Relaxed surfaces of Si3C3BS (P-3m1)

Miller indices refer to the conventional cell with roughly a = 3.1 Å, c = 21.8 Å. A slab's termination, or an adsorbate's site, needn't be the most stable one. Unless it was free, the lattice is the bulk crystal's, which may come from another functional.

A (0001) slab (2 B, 6 C, 2 S and 6 Si atoms), relaxed in r2SCAN+rVV10:
16
Lattice="3.0744 0 0 -1.5372 2.6625 0 0 0 32.3591" pbc="T T F"
S 1.537 0.887 6.86
B 0 0 7.726
C 0 0 9.315
Si 0 1.775 9.954
C 0 1.775 11.838
Si 1.537 0.887 12.466
C 1.537 0.887 14.35
Si 0 0 14.99
Si 0 0 17.369
C 0 1.775 18.009
Si 0 1.775 19.893
C 1.537 0.887 20.522
Si 1.537 0.887 22.405
C 0 0 23.044
B 0 0 24.633
S 0 1.775 25.499
